Relaxed structures from a DFT study of Al on Se's site in free-standing monolayer 2H-WSe2

They can include metastable forms and reference structures, such as a clean host or a free molecule. Learned potentials proposed many of the starting structures, and made any amorphous part.

A slab (AlSe71W36, charge -1), relaxed in HSE06:
108
Lattice="19.7233 0 0 -9.8616 17.0809 0 0 0 19" pbc="T T F"
Se 3.335 1.877 7.815
Se 16.388 1.877 7.815
Se -1.65 4.795 7.815
Se 1.651 4.795 7.815
Se -8.177 16.1 7.815
Se 8.177 16.1 7.815
Se 0 1.897 7.949
Se 6.592 1.893 7.852
Se 9.862 1.895 7.863
Se 13.132 1.893 7.852
Se 4.935 4.746 7.86
Se 8.221 4.743 7.86
Se 11.503 4.743 7.86
Se 14.789 4.746 7.86
Se -3.292 7.607 7.852
Se 0 7.605 7.858
Se 3.293 7.607 7.852
Se 6.576 7.593 7.86
Se 9.862 7.591 7.865
Se 13.148 7.593 7.86
Se -4.929 10.439 7.863
Se -1.643 10.444 7.858
Se 1.643 10.444 7.858
Se 4.929 10.439 7.863
Se 8.217 10.436 7.86
Se 11.507 10.435 7.86
Se -6.563 13.271 7.852
Se -3.281 13.281 7.858
Se 0 13.284 7.862
Se 3.281 13.281 7.858
Se 6.563 13.271 7.852
Se 9.862 13.28 7.86
Se -4.918 16.124 7.859
Se -1.638 16.127 7.858
Se 1.638 16.127 7.858
Se 4.918 16.124 7.858
W 6.587 -0.001 9.518
W 13.137 -0.001 9.518
W 4.947 2.83 9.507
W 8.221 2.845 9.523
W 11.503 2.845 9.522
W 14.777 2.83 9.507
W 1.756 2.91 9.471
W 17.968 2.911 9.47
W -3.281 5.714 9.507
W 0 5.698 9.502
W 3.282 5.714 9.507
W 6.579 5.695 9.519
W 9.862 5.691 9.523
W 13.144 5.695 9.519
W -4.931 8.542 9.522
W 4.931 8.542 9.522
W 8.217 8.54 9.523
W 11.507 8.54 9.523
W -1.649 8.55 9.518
W 1.65 8.55 9.518
W -6.572 11.385 9.522
W -3.283 11.389 9.523
W 0 11.388 9.523
W 3.283 11.389 9.523
W 6.572 11.385 9.522
W 9.862 11.381 9.519
W -8.197 14.227 9.507
W -4.925 14.223 9.518
W -1.642 14.233 9.523
W 1.643 14.233 9.523
W 4.925 14.223 9.518
W 8.197 14.228 9.507
W 9.862 16.951 9.471
W -6.57 17.078 9.503
W 0 17.075 9.523
W 6.57 17.078 9.502
Al 0 1.897 10.93
Se 3.289 1.893 11.175
Se 6.577 1.894 11.182
Se 9.862 1.895 11.183
Se 13.147 1.894 11.182
Se 16.435 1.893 11.174
Se -1.641 4.747 11.174
Se 1.641 4.748 11.174
Se 4.926 4.741 11.164
Se 8.217 4.743 11.183
Se 11.507 4.743 11.183
Se 14.797 4.741 11.163
Se -3.286 7.594 11.182
Se 0 7.591 11.167
Se 3.286 7.594 11.182
Se 6.574 7.59 11.183
Se 9.862 7.591 11.182
Se 13.15 7.59 11.183
Se -4.929 10.438 11.183
Se -1.642 10.439 11.185
Se 1.643 10.439 11.185
Se 4.929 10.438 11.183
Se 8.218 10.439 11.183
Se 11.505 10.438 11.183
Se -6.571 13.283 11.182
Se -3.285 13.284 11.185
Se 0 13.284 11.184
Se 3.285 13.284 11.185
Se 6.571 13.283 11.182
Se 9.862 13.29 11.164
Se -8.213 16.132 11.175
Se -4.93 16.131 11.167
Se -1.643 16.129 11.185
Se 1.643 16.129 11.185
Se 4.931 16.131 11.167
Se 8.214 16.132 11.174

A slab (AlSe71W36, charge -2, net moment 1 μB), relaxed in r2SCAN+rVV10:
108
Lattice="19.7951 0 0 -9.8975 17.143 0 0 0 19" pbc="T T F"
Se 0.001 1.904 7.8
Se 3.326 1.887 7.792
Se 6.606 1.9 7.834
Se 9.898 1.902 7.845
Se 13.19 1.9 7.833
Se 16.473 1.887 7.793
Se -1.646 4.792 7.792
Se 1.646 4.79 7.794
Se 4.949 4.761 7.831
Se 8.249 4.759 7.845
Se 11.547 4.759 7.845
Se 14.847 4.761 7.831
Se -3.299 7.627 7.833
Se 0.001 7.634 7.825
Se 3.3 7.626 7.833
Se 6.598 7.62 7.845
Se 9.898 7.618 7.849
Se 13.198 7.62 7.845
Se -4.947 10.477 7.845
Se -1.649 10.482 7.84
Se 1.65 10.483 7.84
Se 4.947 10.477 7.844
Se 8.247 10.476 7.844
Se 11.549 10.477 7.845
Se -6.59 13.329 7.833
Se -3.293 13.33 7.841
Se 0 13.333 7.844
Se 3.294 13.33 7.84
Se 6.591 13.329 7.833
Se 9.899 13.334 7.831
Se -8.22 16.18 7.794
Se -4.935 16.183 7.826
Se -1.644 16.186 7.841
Se 1.644 16.186 7.84
Se 4.936 16.183 7.826
Se 8.22 16.177 7.792
W 1.665 2.862 9.434
W 18.134 2.866 9.434
W 9.895 17.127 9.434
W 4.945 2.847 9.483
W 14.851 2.846 9.482
W 8.247 2.853 9.507
W 11.55 2.852 9.507
W -3.288 5.715 9.482
W -0.001 5.722 9.472
W 3.288 5.715 9.482
W 6.595 5.712 9.503
W 9.898 5.712 9.511
W 13.2 5.712 9.503
W -4.944 8.572 9.506
W -1.647 8.577 9.498
W 1.648 8.577 9.498
W 4.945 8.572 9.506
W 8.247 8.572 9.51
W 11.549 8.572 9.51
W -6.595 11.432 9.507
W -3.296 11.43 9.508
W 0 11.43 9.507
W 3.297 11.43 9.507
W 6.596 11.431 9.506
W 9.898 11.433 9.502
W -8.24 14.295 9.482
W -4.942 14.284 9.498
W -1.647 14.284 9.508
W 1.648 14.284 9.508
W 4.943 14.284 9.498
W 8.242 14.295 9.482
W -6.591 17.141 9.473
W -3.294 17.137 9.499
W 0 17.139 9.508
W 3.294 17.138 9.498
W 6.594 17.138 9.472
Se 3.252 1.903 11.139
Se 16.545 1.902 11.136
Se -1.623 4.722 11.138
Se 1.623 4.721 11.136
Se 4.93 4.751 11.149
Se 14.866 4.75 11.148
Se 9.898 13.356 11.149
Se -8.27 16.235 11.136
Se 8.269 16.232 11.138
Al 0.001 1.903 11.208
Se 6.583 1.901 11.162
Se 9.898 1.902 11.172
Se 13.214 1.901 11.162
Se 8.242 4.758 11.171
Se 11.554 4.758 11.17
Se -3.288 7.606 11.161
Se 0.001 7.608 11.153
Se 3.289 7.606 11.161
Se 6.593 7.615 11.17
Se 9.898 7.619 11.173
Se 13.203 7.615 11.17
Se -4.947 10.477 11.171
Se -1.648 10.473 11.17
Se 1.649 10.473 11.17
Se 4.947 10.477 11.171
Se 8.249 10.483 11.17
Se 11.547 10.483 11.17
Se -6.604 13.349 11.162
Se -3.3 13.335 11.171
Se 0.001 13.332 11.173
Se 3.301 13.335 11.17
Se 6.604 13.349 11.161
Se -4.958 16.196 11.154
Se -1.652 16.19 11.171
Se 1.653 16.19 11.171
Se 4.959 16.196 11.152

A slab (AlSe71W36, charge +1, net moment 2 μB), relaxed in HSE06:
108
Lattice="19.7233 0 0 -9.8616 17.0809 0 0 0 19" pbc="T T F"
Se -0.002 1.911 7.607
Se 3.325 1.894 7.667
Se 6.589 1.894 7.739
Se 13.134 1.894 7.739
Se 16.398 1.893 7.667
Se 1.653 4.745 7.698
Se -1.654 4.75 7.694
Se 4.939 4.75 7.747
Se 14.783 4.751 7.745
Se -8.251 16.137 7.722
Se -4.927 16.118 7.74
Se -1.64 16.12 7.748
Se 1.641 16.12 7.749
Se 4.929 16.119 7.742
Se 8.253 16.138 7.725
Se 9.862 1.894 7.753
Se 8.222 4.748 7.758
Se 11.5 4.748 7.758
Se -3.294 7.584 7.761
Se 0.001 7.581 7.76
Se 3.294 7.581 7.763
Se 6.579 7.596 7.769
Se 9.861 7.597 7.773
Se 13.144 7.596 7.768
Se -4.938 10.435 7.774
Se -1.646 10.427 7.766
Se 1.647 10.426 7.767
Se 4.938 10.434 7.776
Se 8.221 10.442 7.777
Se 11.501 10.442 7.776
Se -6.587 13.285 7.764
Se -3.289 13.272 7.76
Se 0.001 13.27 7.762
Se 3.29 13.272 7.761
Se 6.587 13.285 7.766
Se 9.861 13.289 7.77
W 0.006 0.12 9.345
W 1.646 2.784 9.289
W 18.074 2.794 9.287
W 3.265 0.024 9.368
W 13.149 -0.001 9.402
W 16.459 0.025 9.37
W 4.926 2.836 9.388
W 8.217 2.844 9.414
W 11.506 2.844 9.414
W 14.797 2.838 9.387
W -0.001 5.642 9.383
W 3.279 5.664 9.405
W 6.577 5.69 9.422
W 9.861 5.692 9.427
W 13.146 5.691 9.42
W 16.443 5.666 9.402
W -1.646 8.521 9.423
W 1.646 8.521 9.424
W 4.931 8.53 9.434
W 8.218 8.542 9.438
W 11.505 8.542 9.437
W 14.792 8.531 9.432
W -3.288 11.379 9.429
W 0 11.373 9.427
W 3.288 11.379 9.431
W 6.58 11.394 9.437
W 9.862 11.396 9.439
W 13.143 11.394 9.435
W -4.936 14.232 9.415
W -1.646 14.227 9.418
W 1.647 14.227 9.419
W 4.937 14.232 9.417
W -8.228 14.262 9.421
W 8.229 14.262 9.422
W -3.287 17.079 9.402
W 0 17.074 9.412
Se 3.251 1.888 11.032
Se 16.473 1.892 11.031
Se -1.614 4.66 11.048
Se 1.61 4.654 11.048
Se -4.954 16.148 11.05
Se -8.246 16.221 11.041
Se 8.252 16.223 11.04
Se 6.563 1.892 11.064
Se 9.862 1.891 11.075
Se 13.161 1.893 11.064
Se 4.926 4.723 11.066
Se 8.217 4.736 11.084
Se 11.507 4.736 11.084
Se 14.796 4.725 11.065
Se 0 7.544 11.064
Se -3.281 7.559 11.081
Se 3.28 7.557 11.083
Se 6.573 7.581 11.095
Se 9.862 7.587 11.096
Se 13.15 7.582 11.093
Se -4.932 10.434 11.093
Se -1.643 10.421 11.088
Se 1.643 10.421 11.089
Se 4.932 10.434 11.094
Se 8.219 10.443 11.101
Se 11.505 10.443 11.101
Se -6.582 13.308 11.086
Se -3.291 13.286 11.083
Se 0 13.279 11.081
Se 3.292 13.286 11.084
Se 6.583 13.308 11.088
Se 9.862 13.31 11.091
Se -1.649 16.13 11.073
Se 1.65 16.131 11.074
Se 4.955 16.149 11.051
Al -0.007 2.279 11.393

A slab (AlSe71W36, charge +1), relaxed in HSE06:
108
Lattice="19.7233 0 0 -9.8616 17.0809 0 0 0 19" pbc="T T F"
Se -0.002 1.899 7.219
Se 3.277 1.923 7.38
Se 6.57 1.907 7.445
Se 13.149 1.907 7.446
Se 16.439 1.92 7.378
Se -1.662 4.731 7.378
Se 1.659 4.727 7.379
Se 4.935 4.749 7.443
Se 14.784 4.749 7.442
Se -3.296 7.586 7.446
Se -0.001 7.594 7.427
Se 3.292 7.586 7.446
Se -1.648 10.438 7.448
Se 1.645 10.438 7.449
Se -6.585 13.284 7.446
Se -3.292 13.284 7.448
Se 3.288 13.284 7.449
Se 6.581 13.283 7.446
Se 9.859 13.279 7.443
Se -8.245 16.128 7.38
Se -4.932 16.133 7.426
Se -1.645 16.136 7.448
Se 1.641 16.136 7.449
Se 4.928 16.131 7.427
Se 8.241 16.127 7.38
Se 9.859 1.905 7.46
Se 8.218 4.748 7.464
Se 11.501 4.748 7.464
Se 6.576 7.593 7.464
Se 9.86 7.592 7.47
Se 13.143 7.593 7.464
Se -4.938 10.436 7.46
Se 4.934 10.436 7.46
Se 8.218 10.436 7.464
Se 11.502 10.436 7.464
Se -0.002 13.286 7.451
W 3.244 0.025 9.046
W 16.476 0.024 9.046
W -0.004 0.12 8.973
W -1.543 2.788 8.966
W 1.538 2.79 8.973
W -0.001 5.647 9.046
W 6.56 0.007 9.1
W 9.86 0.003 9.114
W 13.16 0.007 9.101
W 4.899 2.849 9.092
W 8.208 2.848 9.12
W 11.511 2.848 9.12
W 14.82 2.85 9.092
W 3.272 5.669 9.093
W 6.567 5.691 9.121
W 9.86 5.694 9.13
W 13.152 5.692 9.122
W 16.447 5.668 9.091
W -1.644 8.527 9.101
W 1.641 8.528 9.101
W 4.926 8.534 9.121
W 8.215 8.542 9.13
W 11.504 8.542 9.13
W 14.794 8.534 9.12
W -6.581 11.395 9.12
W -3.291 11.387 9.114
W -0.002 11.383 9.11
W 3.287 11.387 9.114
W 6.577 11.395 9.121
W 9.86 11.394 9.122
W -4.944 14.243 9.1
W -1.65 14.237 9.11
W 1.646 14.237 9.11
W 4.941 14.242 9.101
W 8.232 14.259 9.093
W 11.487 14.26 9.092
Se 3.17 1.899 10.7
Se 16.549 1.897 10.702
Se -1.587 4.647 10.702
Se 1.585 4.647 10.703
Se -0.001 7.542 10.739
Se -8.278 16.233 10.7
Se -4.977 16.159 10.738
Se 4.973 16.157 10.739
Se 8.273 16.232 10.703
Se 6.539 1.898 10.765
Se 9.859 1.897 10.779
Se 13.18 1.899 10.765
Se 4.907 4.732 10.767
Se 8.209 4.741 10.787
Se 11.51 4.741 10.787
Se 14.812 4.733 10.767
Se -3.272 7.564 10.765
Se 3.269 7.564 10.766
Se 6.565 7.588 10.788
Se 9.86 7.592 10.794
Se 13.154 7.589 10.787
Se -4.932 10.44 10.779
Se -1.644 10.426 10.769
Se 1.64 10.426 10.769
Se 4.928 10.44 10.78
Se 8.216 10.448 10.788
Se 11.504 10.448 10.787
Se -6.592 13.315 10.765
Se -3.3 13.295 10.768
Se -0.002 13.286 10.77
Se 3.295 13.294 10.769
Se 6.588 13.314 10.766
Se 9.861 13.312 10.767
Se -1.658 16.138 10.768
Se 1.654 16.138 10.769
Al -0.155 1.973 11.781

A slab (AlSe71W36, net moment 1 μB), relaxed in HSE06:
108
Lattice="19.7233 0 0 -9.8616 17.0809 0 0 0 19" pbc="T T F"
Se 3.339 1.887 7.817
Se 16.391 1.879 7.803
Se -1.643 4.753 7.843
Se 1.661 4.799 7.814
Se -8.211 16.126 7.844
Se 8.177 16.098 7.802
Se 0.011 1.902 7.905
Se 6.594 1.896 7.856
Se 9.864 1.896 7.863
Se 13.135 1.897 7.855
Se 8.23 4.748 7.861
Se 11.51 4.747 7.865
Se 14.796 4.745 7.871
Se 4.948 4.754 7.855
Se -3.289 7.59 7.871
Se -0.003 7.593 7.87
Se 3.296 7.609 7.854
Se 6.584 7.599 7.86
Se 9.87 7.595 7.869
Se 13.153 7.593 7.874
Se -4.932 10.437 7.879
Se -1.65 10.436 7.872
Se 1.638 10.439 7.862
Se 4.93 10.44 7.862
Se 8.223 10.439 7.864
Se 11.51 10.44 7.873
Se -6.576 13.283 7.871
Se -3.293 13.282 7.872
Se -0.009 13.28 7.867
Se 3.275 13.277 7.856
Se 6.566 13.272 7.854
Se 9.864 13.285 7.869
Se -4.933 16.129 7.872
Se -1.647 16.127 7.863
Se 1.631 16.126 7.857
Se 4.91 16.119 7.852
W 3.285 0.025 9.516
W 6.579 0.003 9.524
W 4.951 2.846 9.509
W 8.225 2.849 9.523
W 11.505 2.847 9.525
W 14.788 2.828 9.515
W 17.992 2.825 9.47
W 1.752 2.915 9.474
W -3.276 5.691 9.526
W 0.024 5.681 9.514
W 3.297 5.712 9.508
W 6.588 5.701 9.519
W 9.868 5.694 9.528
W 13.15 5.692 9.531
W -4.927 8.536 9.539
W -1.648 8.538 9.532
W 1.649 8.544 9.523
W 4.937 8.545 9.522
W 8.223 8.544 9.527
W 11.51 8.542 9.535
W -6.576 11.391 9.539
W -3.288 11.387 9.537
W -0.003 11.383 9.529
W 3.282 11.386 9.523
W 6.574 11.385 9.524
W 9.861 11.387 9.53
W -8.216 14.242 9.526
W -4.936 14.231 9.533
W -1.649 14.233 9.53
W 1.638 14.231 9.523
W 4.921 14.221 9.514
W 8.199 14.236 9.513
W 9.794 17.01 9.472
W -0.004 17.077 9.524
W 3.272 17.078 9.515
W 6.572 17.076 9.495
Al 0.089 1.937 11.031
Se 3.308 1.912 11.186
Se 6.581 1.902 11.184
Se 9.863 1.896 11.185
Se 13.146 1.89 11.182
Se 16.43 1.864 11.182
Se -1.62 4.704 11.171
Se 8.223 4.747 11.186
Se 11.508 4.741 11.191
Se 14.798 4.732 11.18
Se 1.666 4.761 11.187
Se 4.942 4.752 11.169
Se -3.281 7.58 11.198
Se 0.006 7.581 11.178
Se 3.295 7.596 11.182
Se 6.579 7.594 11.185
Se 9.864 7.592 11.191
Se 13.151 7.587 11.197
Se -4.931 10.437 11.198
Se -1.642 10.435 11.196
Se 1.643 10.436 11.189
Se 4.93 10.44 11.184
Se 8.217 10.44 11.19
Se 11.503 10.441 11.196
Se -6.582 13.294 11.198
Se -3.29 13.287 11.196
Se -0.002 13.284 11.188
Se 3.282 13.283 11.184
Se 6.566 13.284 11.181
Se 9.853 13.293 11.18
Se -4.938 16.142 11.179
Se -1.646 16.133 11.19
Se 1.64 16.128 11.184
Se 4.925 16.127 11.162
Se 8.184 16.136 11.184
Se -8.244 16.168 11.172

A slab (AlSe71W36, net moment 1 μB), relaxed in HSE06:
108
Lattice="19.7233 0 0 -9.8616 17.0809 0 0 0 19" pbc="T T F"
Se -0.023 1.914 7.367
Se 3.295 1.91 7.489
Se 16.409 1.903 7.482
Se 1.647 4.712 7.524
Se -1.661 4.761 7.485
Se 14.776 4.754 7.542
Se -8.23 16.125 7.495
Se -4.913 16.121 7.53
Se 8.25 16.148 7.526
Se 6.576 1.903 7.555
Se 9.858 1.9 7.567
Se 13.138 1.9 7.552
Se 4.929 4.747 7.564
Se 8.213 4.749 7.576
Se 11.494 4.75 7.569
Se -3.295 7.598 7.553
Se 0.004 7.586 7.553
Se 3.288 7.579 7.573
Se 6.571 7.593 7.586
Se 9.853 7.597 7.584
Se 13.139 7.6 7.57
Se -4.936 10.44 7.569
Se -1.64 10.435 7.565
Se 1.651 10.432 7.574
Se 4.936 10.435 7.587
Se 8.216 10.442 7.587
Se 11.499 10.443 7.578
Se -6.58 13.283 7.558
Se -3.281 13.277 7.559
Se 0.008 13.279 7.568
Se 3.295 13.281 7.574
Se 6.586 13.291 7.574
Se 9.858 13.288 7.566
Se -1.634 16.128 7.558
Se 1.647 16.129 7.563
Se 4.935 16.13 7.551
W 0.07 0.136 9.109
W 1.577 2.717 9.104
W -1.619 2.823 9.083
W 3.274 0.01 9.157
W 6.573 -0.001 9.208
W 9.865 -0.001 9.224
W 13.158 0.005 9.215
W 16.464 0.034 9.176
W 4.907 2.837 9.205
W 8.211 2.845 9.229
W 11.505 2.848 9.225
W 14.802 2.852 9.19
W -0.014 5.65 9.177
W 3.271 5.661 9.215
W 6.566 5.687 9.239
W 9.856 5.695 9.239
W 13.145 5.695 9.223
W 16.436 5.68 9.191
W -4.932 8.539 9.227
W -1.643 8.527 9.216
W 1.64 8.524 9.227
W 4.923 8.531 9.245
W 8.214 8.544 9.249
W 11.502 8.545 9.24
W -6.577 11.395 9.231
W -3.286 11.384 9.226
W 0.002 11.38 9.23
W 3.29 11.385 9.24
W 6.578 11.399 9.246
W 9.863 11.4 9.241
W -4.932 14.236 9.209
W -1.641 14.232 9.222
W 1.65 14.234 9.229
W 4.942 14.244 9.227
W -8.223 14.262 9.208
W 8.237 14.266 9.217
Se 3.207 1.867 10.835
Se 16.507 1.917 10.827
Se 1.584 4.612 10.816
Se -1.625 4.665 10.825
Se -4.954 16.146 10.849
Se -8.234 16.224 10.835
Se 8.297 16.253 10.818
Se 6.549 1.89 10.874
Se 9.861 1.896 10.887
Se 13.172 1.904 10.871
Se 4.906 4.721 10.884
Se 8.21 4.737 10.898
Se 11.509 4.742 10.891
Se 14.804 4.737 10.864
Se -0.006 7.54 10.863
Se -3.28 7.566 10.873
Se 3.267 7.555 10.891
Se 6.566 7.584 10.906
Se 9.861 7.592 10.905
Se 13.153 7.589 10.892
Se -4.93 10.44 10.889
Se -1.643 10.423 10.885
Se 1.64 10.424 10.893
Se 4.93 10.438 10.904
Se 11.508 10.449 10.9
Se 8.22 10.45 10.907
Se -6.581 13.313 10.876
Se -3.292 13.289 10.879
Se 0.001 13.284 10.887
Se 3.297 13.294 10.892
Se 6.594 13.321 10.892
Se 9.869 13.32 10.886
Se -1.65 16.133 10.878
Se 1.656 16.138 10.884
Se 4.969 16.161 10.863
Al -0.074 1.957 11.633

A slab (AlSe71W36, charge -1), relaxed in HSE06:
108
Lattice="19.7233 0 0 -9.8616 17.0809 0 0 0 19" pbc="T T F"
Se 3.335 1.878 7.815
Se 16.389 1.878 7.815
Se -1.65 4.796 7.815
Se 1.651 4.796 7.815
Se -8.177 16.1 7.815
Se 8.177 16.1 7.815
Se 0 1.898 7.949
Se 6.592 1.894 7.852
Se 9.862 1.895 7.863
Se 13.132 1.894 7.852
Se 4.935 4.747 7.86
Se 8.221 4.744 7.86
Se 11.503 4.744 7.86
Se 14.789 4.747 7.86
Se -3.292 7.608 7.852
Se 0 7.606 7.858
Se 3.293 7.608 7.852
Se 6.576 7.593 7.86
Se 9.862 7.591 7.864
Se 13.148 7.593 7.86
Se -4.928 10.439 7.863
Se -1.643 10.445 7.858
Se 1.643 10.445 7.858
Se 4.929 10.439 7.863
Se 8.217 10.436 7.86
Se 11.507 10.436 7.86
Se -6.562 13.272 7.852
Se -3.281 13.282 7.858
Se 0 13.285 7.862
Se 3.281 13.282 7.858
Se 6.563 13.272 7.852
Se 9.862 13.281 7.86
Se -4.918 16.124 7.858
Se -1.638 16.128 7.858
Se 1.638 16.128 7.858
Se 4.918 16.124 7.858
W 6.587 0 9.518
W 13.137 0 9.518
W 4.947 2.831 9.507
W 8.221 2.845 9.522
W 11.503 2.845 9.522
W 14.777 2.831 9.507
W 1.756 2.911 9.471
W 17.968 2.911 9.471
W -3.281 5.715 9.507
W 0 5.698 9.502
W 3.282 5.715 9.507
W 6.58 5.696 9.519
W 9.862 5.692 9.523
W 13.144 5.696 9.519
W -4.931 8.543 9.522
W 4.931 8.543 9.522
W 8.217 8.541 9.523
W 11.507 8.541 9.523
W -1.649 8.551 9.518
W 1.65 8.551 9.518
W -6.572 11.385 9.522
W -3.283 11.389 9.523
W 0 11.388 9.523
W 3.284 11.389 9.523
W 6.573 11.385 9.522
W 9.862 11.381 9.519
W -8.196 14.228 9.507
W -4.924 14.223 9.518
W -1.642 14.233 9.523
W 1.643 14.233 9.523
W 4.925 14.223 9.518
W 8.197 14.228 9.507
W 9.862 16.951 9.471
W -6.57 17.078 9.502
W 0 17.076 9.523
W 6.57 17.078 9.502
Al 0 1.898 10.93
Se 3.289 1.893 11.174
Se 6.577 1.895 11.182
Se 9.862 1.896 11.183
Se 13.147 1.895 11.182
Se 16.435 1.893 11.174
Se -1.64 4.748 11.174
Se 1.641 4.748 11.174
Se 4.927 4.742 11.164
Se 8.217 4.744 11.183
Se 11.507 4.744 11.183
Se 14.797 4.742 11.164
Se -3.286 7.595 11.182
Se 0 7.592 11.167
Se 3.287 7.595 11.182
Se 6.574 7.591 11.183
Se 9.862 7.591 11.182
Se 13.15 7.591 11.183
Se -4.929 10.439 11.183
Se -1.642 10.44 11.185
Se 1.643 10.44 11.185
Se 4.929 10.439 11.183
Se 8.219 10.439 11.183
Se 11.505 10.439 11.183
Se -6.57 13.284 11.182
Se -3.285 13.285 11.185
Se 0 13.285 11.184
Se 3.286 13.285 11.185
Se 6.571 13.284 11.182
Se 9.862 13.29 11.164
Se -8.213 16.132 11.174
Se -4.93 16.131 11.167
Se -1.642 16.13 11.185
Se 1.643 16.13 11.185
Se 4.931 16.131 11.167
Se 8.214 16.132 11.174

A slab (AlSe71W36, charge -2, net moment 1 μB), relaxed in HSE06:
108
Lattice="19.7233 0 0 -9.8616 17.0809 0 0 0 19" pbc="T T F"
Se 0.001 1.898 7.81
Se 3.316 1.879 7.797
Se 6.583 1.893 7.839
Se 13.142 1.893 7.839
Se 16.409 1.879 7.797
Se 4.931 4.744 7.838
Se 14.793 4.744 7.838
Se -1.641 4.778 7.797
Se 1.642 4.778 7.797
Se -3.287 7.6 7.839
Se 0.001 7.605 7.834
Se 3.288 7.6 7.839
Se -1.642 10.444 7.846
Se 1.643 10.444 7.846
Se -6.566 13.28 7.839
Se -3.281 13.282 7.846
Se 0.001 13.285 7.85
Se 3.282 13.282 7.846
Se 6.567 13.28 7.839
Se 9.862 13.285 7.838
Se -8.187 16.117 7.797
Se -4.918 16.125 7.834
Se -1.638 16.128 7.846
Se 1.639 16.128 7.846
Se 4.919 16.125 7.834
Se 8.189 16.117 7.797
Se 9.862 1.895 7.851
Se 8.219 4.743 7.851
Se 11.505 4.743 7.851
Se 6.574 7.593 7.851
Se 9.862 7.591 7.855
Se 13.151 7.593 7.851
Se -4.928 10.439 7.851
Se 4.93 10.439 7.851
Se 8.217 10.439 7.851
Se 11.508 10.439 7.851
W 1.666 2.859 9.433
W 18.059 2.859 9.433
W 9.862 17.056 9.433
W 4.929 2.836 9.485
W 8.217 2.843 9.509
W 11.507 2.843 9.509
W 14.796 2.836 9.485
W -3.276 5.697 9.485
W 0.001 5.698 9.476
W 3.277 5.697 9.485
W 6.572 5.692 9.505
W 9.862 5.691 9.512
W 13.152 5.692 9.505
W -4.926 8.541 9.509
W -1.642 8.547 9.501
W 1.644 8.547 9.501
W 4.927 8.541 9.509
W 8.217 8.541 9.512
W 11.508 8.541 9.512
W -6.571 11.39 9.509
W -3.283 11.389 9.51
W 0.001 11.389 9.51
W 3.284 11.389 9.51
W 6.572 11.39 9.509
W 9.862 11.39 9.505
W -8.209 14.242 9.485
W -4.924 14.231 9.501
W -1.641 14.233 9.51
W 1.643 14.233 9.51
W 4.926 14.231 9.501
W 8.21 14.242 9.485
W -6.57 17.078 9.476
W -3.281 17.077 9.501
W 0.001 17.077 9.51
W 3.283 17.077 9.501
W 6.571 17.078 9.476
Se 3.242 1.897 11.137
Se 16.483 1.897 11.137
Se -1.619 4.705 11.137
Se 1.621 4.705 11.137
Se 4.913 4.734 11.147
Se 14.812 4.734 11.147
Se 9.862 13.307 11.147
Se -8.24 16.172 11.137
Se 8.241 16.172 11.137
Al 0.001 1.898 11.203
Se 6.56 1.895 11.161
Se 9.862 1.895 11.17
Se 13.165 1.895 11.161
Se 8.213 4.741 11.169
Se 11.512 4.741 11.169
Se -3.276 7.579 11.161
Se 0.001 7.579 11.151
Se 3.278 7.579 11.161
Se 6.569 7.588 11.169
Se 9.862 7.591 11.171
Se 13.155 7.588 11.169
Se -4.928 10.439 11.17
Se -1.642 10.436 11.17
Se 1.643 10.436 11.17
Se 4.93 10.439 11.17
Se 8.219 10.445 11.169
Se 11.506 10.445 11.169
Se -6.579 13.3 11.161
Se -3.288 13.287 11.17
Se 0.001 13.285 11.171
Se 3.289 13.287 11.17
Se 6.58 13.3 11.161
Se -4.941 16.138 11.151
Se -1.646 16.132 11.17
Se 1.647 16.132 11.17
Se 4.942 16.138 11.151
